Relaxed structures: Pm-3m ScPd3(111) on P63/mmc Ta2GaC(0001)

1 cell of ScPd3(111) on 3 of Ta2GaC(0001), with [1-10] along [1-100]; the film is strained by −4.4% and −4.4% in the plane and +3.3% along its normal. The learned potential PET-MAD placed the film on the substrate, for up to three pairs of terminations. DFT then relaxed up to 6 Å on each side of the interface, with the rest of the substrate held and the rest of the film rigid, and the same atoms of each slab alone.

The interface (6 C, 6 Ga, 18 Pd, 6 Sc and 12 Ta atoms), relaxed in r2SCAN+rVV10:
48
Lattice="0 5.3634 0 -4.6449 -2.6817 0 0 0 40.32" pbc="T T F"
Ga -4.643 -0.894 7.335
Ga -3.094 1.788 7.335
Ga -1.546 4.469 7.335
Ta -3.095 -1.783 9.461
Ta -4.644 0.899 9.461
Ta -1.547 0.899 9.461
C -4.643 -2.678 10.697
C -3.095 0.003 10.697
C -1.546 2.685 10.697
Ta -1.548 -0.89 11.954
Ta -3.097 1.792 11.954
Ta 0 1.792 11.954
Ga -3.097 -1.788 14.107
Ga -1.548 0.894 14.107
Ga 0 3.576 14.107
Ta -4.633 -0.914 16.269
Ta -3.11 1.768 16.269
Ta -1.549 4.464 16.27
C -3.104 -0.019 17.543
C -4.641 2.66 17.54
C -1.551 2.663 17.453
Ta -1.544 0.891 18.708
Ta -3.062 3.542 18.738
Ta -0.048 3.548 18.738
Pd -1.542 -0.383 21.022
Pd -3.763 1.078 21.142
Pd -3.944 -1.576 21.151
Sc -1.54 2.413 21.428
Pd -4.615 -0.268 23.603
Pd -2.281 1.031 23.592
Sc -4.626 2.386 23.569
Pd -2.324 3.733 23.578
Sc -3.076 -0.29 25.946
Pd -0.754 1.051 25.946
Pd -3.076 2.392 25.946
Pd -0.754 3.733 25.946
Pd -3.85 -1.631 28.312
Pd -1.528 -0.29 28.312
Pd -3.85 1.051 28.312
Sc -1.528 2.392 28.312
Pd -4.623 -0.289 30.657
Pd -2.303 1.052 30.657
Sc -4.624 2.392 30.663
Pd -2.303 3.735 30.656
Sc -3.076 -0.287 33.011
Pd -0.75 1.043 32.972
Pd -3.087 2.393 32.972
Pd -0.749 3.742 32.973

The strained slab of Pm-3m ScPd3(111) alone (18 Pd and 6 Sc atoms), relaxed in r2SCAN+rVV10:
24
Lattice="0 5.3634 0 -4.6449 -2.6817 0 0 0 25.6" pbc="T T F"
Pd -3.86 -1.71 6.913
Pd -1.531 -0.373 6.92
Pd -3.864 0.975 6.919
Sc -1.54 2.306 6.991
Pd -4.631 -0.364 9.268
Pd -2.308 0.976 9.269
Sc -4.63 2.318 9.252
Pd -2.308 3.658 9.269
Sc -3.08 -0.36 11.622
Pd -0.758 0.981 11.622
Pd -3.08 2.322 11.622
Pd -0.758 3.663 11.622
Pd -3.854 -1.7 13.988
Pd -1.532 -0.36 13.988
Pd -3.854 0.981 13.988
Sc -1.532 2.322 13.988
Pd -4.627 -0.358 16.334
Pd -2.307 0.982 16.334
Sc -4.628 2.322 16.34
Pd -2.307 3.665 16.333
Pd -0.754 0.973 18.648
Pd -3.091 2.324 18.648
Pd -0.753 3.672 18.65
Sc -3.08 -0.356 18.688

The interface (6 C, 6 Ga, 18 Pd, 6 Sc and 12 Ta atoms), relaxed in r2SCAN+rVV10:
48
Lattice="0 5.3634 0 -4.6449 -2.6817 0 0 0 40.32" pbc="T T F"
Ta -4.641 -0.892 7.423
Ta -3.093 1.79 7.423
Ta -1.544 4.471 7.423
C -3.092 0.001 8.693
C -4.64 2.683 8.693
C -1.544 2.683 8.693
Ta -3.095 -1.786 9.933
Ta -4.643 0.896 9.933
Ta -1.546 0.895 9.933
Ga -1.548 -0.894 12.064
Ga -3.097 1.788 12.064
Ga 0 1.788 12.064
Ta -3.1 -1.788 14.209
Ta -4.644 0.891 14.208
Ta -1.544 0.893 14.211
C -1.537 2.679 15.44
C -3.093 -0.01 15.451
C -0.004 0.008 15.46
Ta -3.083 1.787 16.64
Ta -4.638 -0.884 16.7
Ta -1.545 4.454 16.668
Ga -1.576 0.877 18.826
Ga -4.544 0.99 18.845
Ga -3.198 3.434 18.896
Pd -0.638 -0.168 20.946
Pd -2.971 1.228 20.92
Pd -2.935 -1.419 21.233
Sc -0.654 2.505 21.349
Pd -3.752 -0.144 23.538
Pd -1.444 1.172 23.453
Sc -3.758 2.523 23.494
Pd -1.425 3.875 23.538
Pd -4.53 -1.503 25.87
Sc -2.208 -0.162 25.87
Pd -4.53 1.179 25.87
Pd -2.208 2.52 25.87
Pd -2.982 -1.502 28.237
Pd -0.659 -0.162 28.237
Pd -2.982 1.179 28.237
Sc -0.659 2.52 28.237
Pd -3.755 -0.16 30.582
Pd -1.435 1.18 30.582
Sc -3.756 2.521 30.588
Pd -1.435 3.863 30.581
Pd -4.527 -1.51 32.897
Sc -2.208 -0.158 32.936
Pd -4.526 1.188 32.898
Pd -2.219 2.522 32.896
